Relaxed surfaces of Mg2SeS (Pnma)

Miller indices refer to the conventional cell with roughly a = 14.8 Å, b = 4.0 Å, c = 6.6 Å. A slab's termination, or an adsorbate's site, needn't be the most stable one. Unless it was free, the lattice is the bulk crystal's, which may come from another functional.

A (010) slab (24 Mg, 12 S and 12 Se atoms), relaxed in r2SCAN:
48
Lattice="6.4682 0 0 0 14.5075 0 0 0 24.7928" pbc="T T F"
Se 4.723 6.82 6.91
Se 4.98 14.074 6.91
S 1.405 4.134 7.186
S 1.829 11.388 7.186
Mg 2.321 6.29 7.328
Mg 0.913 13.543 7.328
Mg 5.642 4.664 7.743
Mg 4.06 11.918 7.743
Mg 5.348 0.789 9.125
Mg 4.354 8.043 9.125
Se 1.557 0.615 9.208
Mg 2.189 3.106 9.222
Se 1.678 7.868 9.208
Mg 1.045 10.36 9.222
S 4.655 3.138 9.345
S 5.047 10.392 9.345
S 1.427 4.175 11.329
Mg 2.111 6.529 11.346
Se 4.754 6.661 11.286
S 1.807 11.429 11.329
Mg 1.123 13.783 11.346
Se 4.948 13.915 11.286
Mg 5.439 4.193 11.431
Mg 4.263 11.447 11.431
Mg 5.345 0.725 13.447
Mg 2.205 3.061 13.362
Mg 4.358 7.978 13.447
Mg 1.029 10.315 13.362
Se 1.52 0.593 13.506
S 4.661 3.078 13.464
Se 1.714 7.846 13.506
S 5.041 10.332 13.464
S 1.421 4.116 15.448
S 1.813 11.37 15.448
Mg 5.423 4.148 15.571
Se 4.791 6.639 15.585
Mg 4.279 11.401 15.571
Se 4.912 13.893 15.585
Mg 2.114 6.465 15.668
Mg 1.12 13.718 15.668
Mg 2.408 2.59 17.05
Mg 0.826 9.843 17.05
Mg 5.555 0.964 17.465
Mg 4.147 8.218 17.465
S 4.639 3.12 17.606
S 5.063 10.373 17.606
Se 1.489 0.433 17.883
Se 1.746 7.687 17.883
